Relaxed surfaces of Fe2TiSn (Fm-3m)

Miller indices refer to the conventional cell with roughly a = 6.0 Å. A slab's termination, or an adsorbate's site, needn't be the most stable one. Unless it was free, the lattice is the bulk crystal's, which may come from another functional.

A (110) slab (12 Fe, 6 Sn and 6 Ti atoms), relaxed in r2SCAN:
24
Lattice="4.3597 0 0 0 6.0671 0 0 0 25.5993" pbc="T T F"
Sn 2.18 0 7.227
Fe 0 1.535 7.293
Fe 0 4.53 7.292
Ti 2.18 3.034 7.545
Ti 0 -0.001 9.509
Fe 2.18 1.509 9.5
Fe 2.18 4.558 9.5
Sn 0 3.033 9.59
Sn 2.18 0 11.705
Fe 0 1.499 11.719
Ti 2.18 3.033 11.708
Fe 0 4.568 11.718
Ti 0 0 13.891
Fe 2.18 1.534 13.881
Sn 0 3.033 13.894
Fe 2.18 4.533 13.881
Sn 2.18 0 16.009
Fe 0 1.524 16.099
Ti 2.18 3.034 16.091
Fe 0 4.543 16.099
Ti 0 0 18.054
Fe 2.18 1.498 18.306
Fe 2.18 4.571 18.307
Sn 0 3.034 18.373

A (210) slab (16 Fe, 8 Sn and 8 Ti atoms, net moment 0.6 μB), relaxed in r2SCAN:
32
Lattice="6.1656 0 0 3.0828 6.8054 0 0 0 25.6934" pbc="T T F"
Fe 3.083 1.015 7.115
Sn 6.166 4.162 7.949
Ti 3.083 4.054 8.208
Fe 1.52 2.07 8.664
Fe 4.645 2.07 8.664
Sn 3.083 6.776 9.325
Ti 6.166 6.737 9.493
Fe 4.593 4.686 10.065
Fe 7.738 4.686 10.065
Sn 3.083 2.627 10.832
Ti 6.166 2.65 10.795
Fe 1.541 0.56 11.436
Fe 4.624 0.56 11.436
Ti 3.083 5.331 12.157
Sn 6.165 5.33 12.173
Fe 1.518 3.27 12.847
Fe 4.648 3.27 12.847
Ti 3.083 1.208 13.537
Sn 6.166 1.21 13.521
Fe 4.624 5.98 14.257
Fe 7.707 5.98 14.257
Sn 3.083 3.913 14.861
Ti 6.166 3.89 14.898
Fe 1.572 1.854 15.628
Fe 4.593 1.854 15.628
Ti 3.083 6.608 16.2
Sn 6.166 6.569 16.368
Fe 4.645 4.469 17.029
Fe 7.686 4.469 17.029
Ti 3.083 2.485 17.485
Sn 6.166 2.378 17.744
Fe 3.083 5.524 18.578

A (111) slab (24 Fe, 12 Sn and 12 Ti atoms, net moment 2 μB), relaxed in r2SCAN:
48
Lattice="4.3597 0 0 0 14.9421 0 0 0 25.3213" pbc="T T F"
Sn 0 9.867 7.338
Sn 2.18 13.74 7.382
Fe 2.18 6.496 7.606
Fe 2.18 11.195 8.121
Fe 0 0.097 8.218
Fe 0 7.367 8.216
Ti 0 12.462 9.107
Ti 0 4.978 9.229
Ti 2.18 8.715 9.153
Ti 2.18 1.135 9.285
Fe 0 2.356 9.996
Fe 2.18 6.152 9.953
Fe 0 9.916 9.992
Fe 2.18 13.652 10.037
Sn 2.18 3.65 10.811
Sn 0 7.409 10.919
Sn 2.18 11.151 10.891
Sn 0 14.843 10.957
Fe 2.18 8.636 11.72
Fe 2.18 1.153 11.771
Fe 0 4.885 11.752
Fe 0 12.349 11.752
Ti 0 9.867 12.646
Ti 0 2.391 12.652
Ti 2.18 6.11 12.669
Ti 2.18 13.576 12.675
Fe 2.18 3.616 13.569
Fe 0 7.348 13.55
Fe 2.18 11.094 13.569
Fe 0 14.808 13.602
Sn 2.18 1.093 14.403
Sn 2.18 8.6 14.364
Sn 0 12.292 14.43
Sn 0 4.851 14.51
Fe 2.18 6.145 15.325
Fe 0 9.791 15.285
Fe 2.18 13.528 15.329
Fe 0 2.349 15.369
Ti 0 7.366 16.036
Ti 2.18 3.523 16.092
Ti 2.18 10.981 16.215
Ti 0 14.728 16.169
Fe 2.18 1.134 17.105
Fe 2.18 8.404 17.104
Fe 0 12.249 17.2
Fe 0 2.005 17.715
Sn 0 9.704 17.939
Sn 2.18 13.576 17.983

A (311) slab (48 Fe, 24 Sn and 24 Ti atoms), relaxed in r2SCAN with the first 36 atoms held:
96
Lattice="8.6501 0 0 4.1161 14.364 0 0 0 25.8374" pbc="T T F"
Fe 0.035 0.032 11.062
Fe 4.36 0.032 11.062
Fe 2.093 7.214 11.062
Fe 6.418 7.214 11.062
Ti 4.325 2.646 11.527
Ti 8.65 2.646 11.527
Ti 6.383 9.828 11.527
Ti 10.708 9.828 11.527
Fe 4.29 5.261 11.991
Fe 8.615 5.261 11.991
Fe 6.348 12.443 11.991
Fe 10.673 12.443 11.991
Sn 2.197 0.694 12.455
Sn 6.522 0.694 12.455
Sn 4.255 7.876 12.455
Sn 8.58 7.876 12.455
Fe 2.163 3.308 12.919
Fe 6.488 3.308 12.919
Fe 4.221 10.49 12.919
Fe 8.546 10.49 12.919
Ti 2.128 5.923 13.383
Ti 6.453 5.923 13.383
Ti 4.186 13.105 13.383
Ti 8.511 13.105 13.383
Fe 4.36 1.355 13.847
Fe 8.685 1.355 13.847
Fe 6.418 8.537 13.847
Fe 10.743 8.537 13.847
Sn 4.325 3.97 14.311
Sn 8.65 3.97 14.311
Sn 6.383 11.152 14.311
Sn 10.708 11.152 14.311
Fe 4.29 6.584 14.775
Fe 8.615 6.584 14.775
Fe 6.348 13.766 14.775
Fe 10.673 13.766 14.775
Fe 6.319 12.294 7.237
Fe 10.644 12.294 7.237
Ti 4.175 10.433 8.047
Ti 8.5 10.433 8.047
Ti 2.092 3.122 8.067
Ti 6.417 3.122 8.067
Fe 2.161 5.751 8.247
Fe 6.486 5.751 8.247
Fe 4.104 12.957 8.221
Fe 8.429 12.957 8.221
Sn 4.298 1.243 8.672
Sn 8.623 1.243 8.672
Sn 6.384 8.435 8.672
Sn 10.709 8.435 8.672
Fe 4.274 3.97 9.117
Fe 8.599 3.97 9.117
Fe 6.353 11.083 9.159
Fe 10.678 11.083 9.159
Ti 4.245 6.545 9.704
Ti 8.57 6.545 9.704
Ti 6.285 13.719 9.703
Ti 10.61 13.719 9.703
Fe 2.147 2.001 10.106
Fe 6.472 2.001 10.106
Fe 4.225 9.194 10.102
Fe 8.551 9.194 10.102
Sn 2.115 4.59 10.65
Sn 6.44 4.59 10.65
Sn 4.183 11.782 10.651
Sn 8.508 11.782 10.651
Ti 2.218 2.028 15.214
Ti 6.543 2.028 15.214
Ti 4.253 9.224 15.2
Ti 8.578 9.224 15.2
Fe 2.15 4.634 15.716
Fe 6.475 4.634 15.716
Fe 4.218 11.827 15.699
Fe 8.543 11.827 15.699
Sn 0.081 0.097 16.094
Sn 4.406 0.097 16.094
Sn 2.127 7.213 16.22
Sn 6.452 7.213 16.22
Fe 4.396 2.666 16.733
Fe 8.721 2.666 16.733
Fe 6.468 9.821 16.764
Fe 10.793 9.821 16.764
Ti 4.341 5.317 17.001
Ti 8.666 5.317 17.001
Ti 6.416 12.497 17.041
Ti 10.741 12.497 17.041
Fe 4.292 8.155 17.442
Fe 8.617 8.155 17.442
Fe 2.259 0.679 17.707
Fe 6.584 0.679 17.707
Sn 2.221 3.417 18.053
Sn 6.546 3.417 18.053
Sn 4.285 10.711 18.129
Sn 8.61 10.711 18.129
Fe 4.176 13.373 18.446
Fe 8.501 13.373 18.446

A (331) slab (32 Fe, 16 Sn and 16 Ti atoms, net moment 4.1 μB), relaxed in r2SCAN:
64
Lattice="4.3597 0 0 0 18.7161 0 0 0 26.0061" pbc="T T F"
Ti 2.18 2.606 7.543
Fe 0 4.031 7.828
Sn 2.18 5.519 7.872
Sn 0 14.939 7.904
Fe 2.18 13.44 8.005
Fe 0 6.915 8.361
Fe 2.18 16.323 8.374
Ti 2.18 8.256 8.954
Fe 0 9.752 9.007
Ti 0 17.703 8.96
Fe 2.18 0.393 9.109
Sn 0 1.88 9.421
Sn 2.18 11.205 9.399
Fe 0 12.831 9.598
Fe 2.18 3.435 9.733
Ti 0 4.89 10.195
Ti 2.18 14.344 10.237
Fe 2.18 6.351 10.5
Fe 0 15.751 10.525
Sn 0 7.815 10.931
Sn 2.18 17.217 10.955
Fe 2.18 9.297 11.242
Fe 0 18.68 11.255
Ti 2.18 1.44 11.591
Ti 0 10.781 11.567
Fe 0 2.897 11.911
Fe 2.18 12.248 11.897
Sn 2.18 4.359 12.284
Sn 0 13.719 12.28
Fe 0 5.815 12.635
Fe 2.18 15.191 12.666
Ti 2.18 7.318 12.991
Ti 0 16.694 13.015
Fe 0 8.821 13.34
Fe 2.18 18.197 13.371
Sn 0 0.937 13.722
Sn 2.18 10.292 13.726
Fe 2.18 2.399 14.095
Fe 0 11.764 14.109
Ti 0 3.856 14.415
Ti 2.18 13.231 14.439
Fe 2.18 5.332 14.751
Fe 0 14.715 14.764
Sn 0 6.795 15.051
Sn 2.18 16.197 15.075
Fe 2.18 8.261 15.481
Fe 0 17.661 15.506
Ti 2.18 0.406 15.811
Ti 0 9.668 15.769
Fe 0 1.861 16.273
Fe 2.18 11.181 16.408
Sn 2.18 3.416 16.585
Sn 0 12.807 16.607
Fe 0 4.903 16.897
Ti 2.18 6.309 17.046
Fe 2.18 14.26 16.999
Ti 0 15.755 17.052
Fe 0 7.689 17.632
Fe 2.18 17.097 17.645
Fe 0 10.572 18.001
Sn 2.18 9.073 18.102
Sn 0 18.493 18.134
Fe 2.18 1.265 18.178
Ti 0 2.69 18.463

A (221) slab (24 Fe, 12 Sn and 12 Ti atoms, net moment 0.5 μB), relaxed in r2SCAN with the first 20 atoms held:
48
Lattice="4.3597 0 0 0 12.8936 0 0 0 27.5216" pbc="T T F"
Fe 0 0.597 11.453
Fe 2.18 7.044 11.453
Sn 2.18 2.024 11.966
Ti 0 8.471 11.966
Fe 0 3.452 12.479
Fe 2.18 9.899 12.479
Ti 2.18 4.879 12.992
Sn 0 11.326 12.992
Fe 0 6.307 13.504
Fe 2.18 12.753 13.504
Ti 0 1.287 14.017
Sn 2.18 7.734 14.017
Fe 2.18 2.715 14.53
Fe 0 9.161 14.53
Sn 0 4.142 15.043
Ti 2.18 10.589 15.043
Fe 2.18 5.57 15.556
Fe 0 12.016 15.556
Sn 2.18 0.55 16.069
Ti 0 6.997 16.069
Fe 0 7.526 7.088
Fe 2.18 8.583 7.387
Ti 0 10.004 8.041
Fe 2.18 11.408 8.332
Sn 0 12.891 8.774
Ti 2.18 6.5 8.977
Fe 2.18 1.397 9.321
Fe 0 7.802 9.406
Sn 2.18 9.251 9.994
Ti 0 2.739 10.073
Fe 2.18 4.125 10.389
Fe 0 10.69 10.411
Sn 0 5.586 10.859
Ti 2.18 12.101 10.932
Fe 0 1.961 16.57
Fe 2.18 8.418 16.58
Sn 0 9.854 17.039
Ti 2.18 3.394 17.105
Fe 2.18 11.25 17.579
Fe 0 4.867 17.687
Ti 0 12.649 18.136
Sn 2.18 6.232 18.208
Fe 2.18 1.204 18.734
Fe 0 7.664 18.662
Ti 2.18 9.14 18.941
Sn 0 2.66 19.11
Fe 0 10.403 19.709
Sn 2.18 11.882 20.154

A (100) slab (32 Fe, 16 Sn and 16 Ti atoms, net moment 10.8 μB), relaxed in r2SCAN with the first 32 atoms held:
64
Lattice="8.7194 0 0 0 8.7194 0 0 0 25.3174" pbc="T T F"
Sn 0 0 10.384
Sn 4.36 0 10.384
Ti 2.18 2.18 10.384
Ti 6.54 2.18 10.384
Sn 0 4.36 10.384
Sn 4.36 4.36 10.384
Ti 2.18 6.54 10.384
Ti 6.54 6.54 10.384
Fe 2.18 0 11.9
Fe 6.54 0 11.9
Fe 0 2.18 11.9
Fe 4.36 2.18 11.9
Fe 2.18 4.36 11.9
Fe 6.54 4.36 11.9
Fe 0 6.54 11.9
Fe 4.36 6.54 11.9
Ti 0 0 13.417
Ti 4.36 0 13.417
Sn 2.18 2.18 13.417
Sn 6.54 2.18 13.417
Ti 0 4.36 13.417
Ti 4.36 4.36 13.417
Sn 2.18 6.54 13.417
Sn 6.54 6.54 13.417
Fe 2.18 0 14.934
Fe 6.54 0 14.934
Fe 0 2.18 14.934
Fe 4.36 2.18 14.934
Fe 2.18 4.36 14.934
Fe 6.54 4.36 14.934
Fe 0 6.54 14.934
Fe 4.36 6.54 14.934
Sn 2.18 2.18 7.212
Sn 6.54 2.18 7.211
Sn 2.18 6.54 7.211
Sn 6.54 6.54 7.211
Ti 0 0 7.395
Ti 4.36 0 7.395
Ti 0 4.36 7.395
Ti 4.36 4.36 7.395
Fe 2.18 0 8.785
Fe 6.54 0 8.785
Fe 0 2.18 8.785
Fe 4.36 2.18 8.785
Fe 2.18 4.36 8.785
Fe 6.54 4.36 8.785
Fe 0 6.539 8.785
Fe 4.36 6.539 8.785
Ti 6.538 2.181 16.289
Ti 2.179 6.541 16.289
Ti 2.179 2.181 16.378
Ti 6.541 6.538 16.372
Sn 0.046 0.044 16.559
Sn 4.315 0.045 16.559
Sn 0.045 4.315 16.561
Sn 4.316 4.314 16.559
Fe 6.54 4.519 18.111
Fe 4.517 6.539 18.115
Fe 8.56 6.539 18.111
Fe 6.54 8.562 18.115
Fe 5.354 2.173 18.376
Fe 7.724 2.173 18.374
Fe 2.187 5.355 18.374
Fe 2.187 7.725 18.376

A (100) slab (32 Fe, 16 Sn and 16 Ti atoms, net moment 11 μB), relaxed in r2SCAN with the first 24 atoms held:
64
Lattice="4.3597 0 0 0 17.4388 0 0 0 26.8341" pbc="T T F"
Ti 0 0 11.9
Sn 2.18 2.18 11.9
Ti 0 4.36 11.9
Sn 2.18 6.54 11.9
Ti 0 8.719 11.9
Sn 2.18 10.899 11.9
Ti 0 13.079 11.9
Sn 2.18 15.259 11.9
Fe 2.18 0 13.417
Fe 0 2.18 13.417
Fe 2.18 4.36 13.417
Fe 0 6.54 13.417
Fe 2.18 8.719 13.417
Fe 0 10.899 13.417
Fe 2.18 13.079 13.417
Fe 0 15.259 13.417
Sn 0 0 14.934
Ti 2.18 2.18 14.934
Sn 0 4.36 14.934
Ti 2.18 6.54 14.934
Sn 0 8.719 14.934
Ti 2.18 10.899 14.934
Sn 0 13.079 14.934
Ti 2.18 15.259 14.934
Fe 2.18 2.312 6.224
Fe 0 6.246 7.216
Fe 0 2.352 7.348
Fe 2.18 4.479 7.28
Sn 0 0.017 8.702
Sn 0 8.669 8.687
Sn 0 13.069 8.719
Ti 2.18 2.167 8.884
Ti 2.18 6.559 8.916
Ti 2.18 10.892 8.899
Ti 2.18 15.241 8.908
Sn 0 4.371 8.979
Fe 2.18 8.769 10.304
Fe 0 10.879 10.282
Fe 2.18 13.075 10.306
Fe 0 15.262 10.284
Fe 2.18 17.388 10.31
Fe 0 2.128 10.359
Fe 2.18 4.369 10.39
Fe 0 6.589 10.376
Fe 0 10.89 16.444
Fe 0 2.184 16.529
Fe 0 6.49 16.53
Fe 2.18 8.67 16.459
Fe 2.18 13.131 16.475
Fe 0 15.309 16.524
Fe 2.18 17.436 16.55
Fe 2.18 4.38 16.552
Ti 0 0.018 17.926
Ti 0 4.367 17.935
Ti 0 8.7 17.918
Sn 2.18 10.888 17.855
Ti 0 13.092 17.95
Sn 2.18 2.19 18.115
Sn 2.18 6.59 18.147
Sn 2.18 15.242 18.132
Fe 2.18 12.907 19.486
Fe 2.18 9.013 19.619
Fe 0 10.78 19.555
Fe 0 12.947 20.61
